Relaxed structures: Pnma ZrGe(110) on Pna21 CdP2(100)

2 cells of ZrGe(110) on 3 of CdP2(100), with [001] along [010]; the film is strained by +0.1% and −4.1% in the plane and +1.4% along its normal. The learned potential PET-MAD placed the film on the substrate, for up to three pairs of terminations. DFT then relaxed up to 6 Å on each side of the interface, with the rest of the substrate held and the rest of the film rigid, and the same atoms of each slab alone.

The interface (24 Cd, 28 Ge, 48 P and 28 Zr atoms), relaxed in r2SCAN+rVV10:
128
Lattice="0 5.4024 0 -15.5102 0 0 0 0 44.8" pbc="T T F"
P -10.988 2.498 7.043
P -5.818 2.498 7.043
P -0.648 2.498 7.043
Cd -12.715 0.645 7.328
Cd -7.545 0.645 7.328
Cd -2.375 0.645 7.328
P -12.099 3.843 8.335
P -6.929 3.843 8.335
P -1.759 3.843 8.335
P -14.8 1.497 8.487
P -9.63 1.497 8.487
P -4.46 1.497 8.487
P -13.722 3.017 9.593
P -8.552 3.017 9.593
P -3.382 3.017 9.593
Cd -15.496 4.845 9.934
Cd -10.326 4.845 9.934
Cd -5.156 4.845 9.934
Cd -12.922 2.16 11.827
Cd -7.752 2.16 11.827
Cd -2.582 2.16 11.827
P -11.135 0.318 12.162
P -5.965 0.318 12.162
P -0.795 0.318 12.162
P -12.153 4.176 13.286
P -6.983 4.176 13.286
P -1.813 4.176 13.286
P -14.738 1.226 13.41
P -9.568 1.226 13.41
P -4.398 1.226 13.41
P -13.72 5.085 14.534
P -8.55 5.085 14.534
P -3.38 5.085 14.534
Cd -15.507 3.242 14.869
Cd -10.337 3.242 14.869
Cd -5.167 3.242 14.869
Cd -12.922 0.541 16.787
Cd -7.752 0.541 16.787
Cd -2.582 0.541 16.787
P -11.135 2.384 17.122
P -5.965 2.384 17.122
P -0.795 2.384 17.122
P -12.153 3.927 18.245
P -6.983 3.927 18.245
P -1.813 3.927 18.245
P -14.738 1.475 18.37
P -9.568 1.475 18.37
P -4.398 1.475 18.37
P -13.72 3.019 19.493
P -8.55 3.019 19.493
P -3.38 3.019 19.493
Cd -15.507 4.861 19.828
Cd -10.337 4.861 19.828
Cd -5.167 4.861 19.828
Cd -7.473 2.051 21.52
P -11.348 0.404 21.822
Cd -13.156 2.202 21.771
Cd -2.584 2.216 21.989
P -0.844 0.238 22.243
P -5.822 0.263 22.162
P -9.543 1.212 22.77
P -12.281 4.283 23
P -7.07 4.144 23.076
P -14.767 1.197 23.444
P -1.702 4.147 23.629
P -4.432 1.174 23.654
Cd -10.298 3.223 24.026
P -8.621 5.26 24.142
P -3.741 4.694 24.479
P -13.521 5.176 24.538
Cd -5.905 3.059 25.151
Cd -14.916 2.961 25.302
Ge -2.213 1.951 26.012
Ge -10.015 1.835 26.19
Zr -1.68 4.639 26.383
Zr -9.331 4.563 26.574
Zr -4.545 0.505 26.796
Zr -12.409 0.591 26.953
Ge -11.729 3.36 27.224
Ge -3.863 3.26 27.373
Ge -15.003 0.637 27.592
Ge -7.167 0.655 27.6
Zr -6.443 3.276 28.219
Zr -14.221 3.262 28.259
Zr -9.388 1.9 28.791
Zr -1.666 1.866 28.777
Ge -0.928 4.474 29.118
Ge -8.638 4.503 29.188
Ge -4.261 1.724 29.415
Ge -12.002 1.791 29.464
Zr -3.49 4.549 29.909
Zr -11.243 4.573 29.906
Zr -14.246 0.553 30.399
Zr -6.476 0.554 30.417
Ge -13.478 3.373 30.879
Ge -5.721 3.361 30.868
Ge -9.047 0.64 31.239
Ge -1.3 0.631 31.219
Zr -8.304 3.234 31.642
Zr -0.549 3.234 31.642
Zr -11.303 1.856 32.159
Zr -3.548 1.856 32.159
Ge -10.537 4.438 32.603
Ge -2.782 4.438 32.603
Ge -13.877 1.715 32.902
Ge -6.122 1.715 32.902
Zr -13.112 4.535 33.383
Zr -5.357 4.535 33.383
Zr -8.348 0.53 33.902
Zr -0.593 0.53 33.902
Ge -15.36 3.279 34.298
Ge -7.605 3.279 34.298
Ge -10.931 0.633 34.627
Ge -3.176 0.633 34.627
Zr -10.162 3.205 35.078
Zr -2.407 3.205 35.078
Zr -13.14 1.87 35.525
Zr -5.385 1.87 35.525
Ge -12.366 4.502 36.216
Ge -4.611 4.502 36.216
Zr -15.001 4.543 36.642
Zr -7.246 4.543 36.642
Ge -7.783 1.791 36.781
Ge -0.028 1.791 36.781
Zr -10.116 0.497 37.197
Zr -2.361 0.497 37.197
Ge -9.555 3.191 37.841
Ge -1.8 3.191 37.841

The strained slab of Pnma ZrGe(110) alone (28 Ge and 28 Zr atoms), relaxed in r2SCAN+rVV10:
56
Lattice="0 5.4024 0 -15.5102 0 0 0 0 25.6" pbc="T T F"
Ge -10.008 1.919 6.874
Ge -2.253 1.919 6.874
Zr -9.411 4.628 7.503
Zr -1.656 4.628 7.503
Ge -11.75 3.347 7.949
Ge -3.995 3.347 7.949
Zr -12.291 0.579 8.033
Zr -4.536 0.579 8.033
Ge -14.908 0.626 8.497
Ge -7.153 0.626 8.497
Zr -14.153 3.261 9.164
Zr -6.398 3.261 9.164
Zr -9.379 1.905 9.61
Zr -1.624 1.905 9.61
Ge -8.619 4.485 10.065
Ge -0.864 4.485 10.065
Ge -11.945 1.829 10.393
Ge -4.189 1.829 10.393
Zr -11.204 4.59 10.79
Zr -3.449 4.59 10.79
Zr -14.188 0.575 11.31
Zr -6.433 0.575 11.31
Ge -13.428 3.397 11.792
Ge -5.673 3.397 11.792
Ge -9.008 0.668 12.105
Ge -1.253 0.668 12.105
Zr -8.255 3.257 12.54
Zr -0.5 3.257 12.54
Zr -11.255 1.879 13.058
Zr -3.499 1.879 13.058
Ge -10.488 4.461 13.501
Ge -2.733 4.461 13.501
Ge -13.828 1.738 13.801
Ge -6.073 1.738 13.801
Zr -13.064 4.558 14.281
Zr -5.309 4.558 14.281
Zr -8.3 0.553 14.8
Zr -0.544 0.553 14.8
Ge -15.311 3.302 15.197
Ge -7.556 3.302 15.197
Ge -10.882 0.656 15.526
Ge -3.127 0.656 15.526
Zr -10.113 3.229 15.977
Zr -2.358 3.229 15.977
Zr -13.091 1.893 16.423
Zr -5.336 1.893 16.423
Ge -12.317 4.525 17.115
Ge -4.562 4.525 17.115
Zr -14.952 4.566 17.541
Zr -7.197 4.566 17.541
Ge -15.49 1.814 17.679
Ge -7.734 1.814 17.679
Zr -10.068 0.52 18.095
Zr -2.313 0.52 18.095
Ge -9.506 3.215 18.74
Ge -1.751 3.215 18.74

The interface (24 Cd, 28 Ge, 48 P and 28 Zr atoms), relaxed in r2SCAN+rVV10:
128
Lattice="0 5.4024 0 -15.5102 0 0 0 0 44.8" pbc="T T F"
P -10.988 2.498 7.284
P -5.818 2.498 7.284
P -0.648 2.498 7.284
Cd -12.715 0.645 7.569
Cd -7.545 0.645 7.569
Cd -2.375 0.645 7.569
P -12.099 3.843 8.576
P -6.929 3.843 8.576
P -1.759 3.843 8.576
P -14.8 1.497 8.728
P -9.63 1.497 8.728
P -4.46 1.497 8.728
P -13.722 3.017 9.834
P -8.552 3.017 9.834
P -3.382 3.017 9.834
Cd -15.496 4.845 10.175
Cd -10.326 4.845 10.175
Cd -5.156 4.845 10.175
Cd -12.922 2.16 12.068
Cd -7.752 2.16 12.068
Cd -2.582 2.16 12.068
P -11.135 0.318 12.403
P -5.965 0.318 12.403
P -0.795 0.318 12.403
P -12.153 4.176 13.527
P -6.983 4.176 13.527
P -1.813 4.176 13.527
P -14.738 1.226 13.651
P -9.568 1.226 13.651
P -4.398 1.226 13.651
P -13.72 5.085 14.774
P -8.55 5.085 14.774
P -3.38 5.085 14.774
Cd -15.507 3.242 15.109
Cd -10.337 3.242 15.109
Cd -5.167 3.242 15.109
Cd -12.922 0.541 17.027
Cd -7.752 0.541 17.027
Cd -2.582 0.541 17.027
P -11.135 2.384 17.363
P -5.965 2.384 17.363
P -0.795 2.384 17.363
P -12.153 3.927 18.486
P -6.983 3.927 18.486
P -1.813 3.927 18.486
P -14.738 1.475 18.61
P -9.568 1.475 18.61
P -4.398 1.475 18.61
P -13.72 3.019 19.734
P -8.55 3.019 19.734
P -3.38 3.019 19.734
Cd -15.507 4.861 20.069
Cd -10.337 4.861 20.069
Cd -5.167 4.861 20.069
Cd -7.739 2.181 21.919
Cd -2.692 2.052 21.987
Cd -12.839 2.174 22.021
P -5.927 0.418 22.228
P -0.888 0.219 22.326
P -11.039 0.302 22.401
P -7.108 4.323 23.204
P -1.903 4.057 23.411
P -14.757 1.139 23.528
P -9.499 1.396 23.56
P -11.954 4.098 23.572
P -4.503 1.132 23.724
P -13.799 4.882 24.519
Cd -5.291 3.375 24.681
P -8.278 5.402 24.73
P -3.323 5.035 24.837
Cd -1.016 2.42 25.232
Cd -9.973 3.373 25.255
Zr -6.184 1.026 26.425
Zr -13.848 1.244 26.403
Ge -14.624 3.928 26.706
Ge -7.011 3.751 26.791
Ge -11.248 1.279 26.97
Ge -3.482 1.39 26.965
Zr -4.236 3.95 27.499
Zr -12.001 3.869 27.591
Zr -9.007 2.447 28.161
Zr -1.252 2.509 28.179
Ge -9.684 5.114 28.278
Ge -1.93 5.138 28.295
Ge -6.373 2.367 28.824
Ge -14.168 2.387 28.875
Zr -14.917 5.178 29.241
Zr -7.159 5.166 29.262
Zr -11.909 1.176 29.776
Zr -4.151 1.163 29.781
Ge -12.666 3.983 30.224
Ge -4.897 3.961 30.204
Ge -9.357 1.228 30.573
Ge -1.609 1.228 30.577
Zr -10.092 3.869 30.973
Zr -2.327 3.865 30.973
Zr -14.86 2.46 31.523
Zr -7.105 2.453 31.501
Ge -7.852 5.054 31.954
Ge -0.097 5.054 31.954
Ge -12.277 2.342 32.294
Ge -4.521 2.342 32.294
Zr -13.019 5.152 32.696
Zr -5.264 5.152 32.696
Zr -10.044 1.153 33.252
Zr -2.289 1.153 33.252
Ge -10.792 3.919 33.675
Ge -3.037 3.919 33.675
Ge -15.237 1.276 33.969
Ge -7.481 1.276 33.969
Zr -8.245 3.841 34.455
Zr -0.49 3.841 34.455
Zr -12.989 2.46 34.951
Zr -5.234 2.46 34.951
Ge -13.751 5.086 35.334
Ge -5.996 5.086 35.334
Ge -10.515 2.387 36.045
Ge -2.76 2.387 36.045
Zr -11.177 5.149 36.11
Zr -3.421 5.149 36.11
Zr -8.198 1.124 36.583
Zr -0.443 1.124 36.583
Ge -8.956 3.925 37.306
Ge -1.201 3.925 37.306
Ge -13.34 1.005 37.554
Ge -5.585 1.005 37.554
Zr -14.082 3.701 37.601
Zr -6.327 3.701 37.601

The strained slab of Pnma ZrGe(110) alone (28 Ge and 28 Zr atoms), relaxed in r2SCAN+rVV10:
56
Lattice="0 5.4024 0 -15.5102 0 0 0 0 24" pbc="T T F"
Zr -13.834 1.023 6.494
Zr -6.079 1.023 6.494
Ge -14.639 3.727 6.545
Ge -6.884 3.727 6.545
Ge -11.23 1.254 6.82
Ge -3.475 1.254 6.82
Zr -12.02 3.821 7.505
Zr -4.265 3.821 7.505
Zr -9.008 2.444 7.998
Zr -1.252 2.445 7.997
Ge -9.698 5.078 8.108
Ge -1.944 5.079 8.109
Ge -14.195 2.401 8.76
Ge -6.44 2.401 8.76
Zr -14.951 5.173 9.15
Zr -7.196 5.173 9.15
Zr -11.944 1.145 9.653
Zr -4.189 1.145 9.653
Ge -12.692 3.957 10.123
Ge -4.937 3.957 10.123
Ge -9.395 1.227 10.445
Ge -1.64 1.227 10.444
Zr -10.121 3.863 10.86
Zr -2.366 3.863 10.86
Zr -14.899 2.448 11.404
Zr -7.144 2.448 11.404
Ge -7.895 5.045 11.839
Ge -0.14 5.045 11.839
Ge -12.319 2.333 12.179
Ge -4.564 2.333 12.179
Zr -13.062 5.144 12.581
Zr -5.307 5.144 12.581
Zr -10.087 1.144 13.138
Zr -2.332 1.144 13.138
Ge -10.835 3.91 13.56
Ge -3.08 3.91 13.56
Ge -15.279 1.268 13.854
Ge -7.524 1.268 13.854
Zr -8.288 3.833 14.34
Zr -0.533 3.833 14.34
Zr -13.032 2.451 14.836
Zr -5.277 2.451 14.836
Ge -13.793 5.077 15.219
Ge -6.038 5.077 15.219
Ge -10.558 2.379 15.931
Ge -2.803 2.379 15.931
Zr -11.219 5.14 15.995
Zr -3.464 5.14 15.995
Zr -8.241 1.115 16.468
Zr -0.486 1.115 16.468
Ge -8.999 3.916 17.192
Ge -1.244 3.916 17.192
Ge -13.383 0.996 17.44
Ge -5.628 0.996 17.44
Zr -14.124 3.693 17.486
Zr -6.369 3.693 17.486
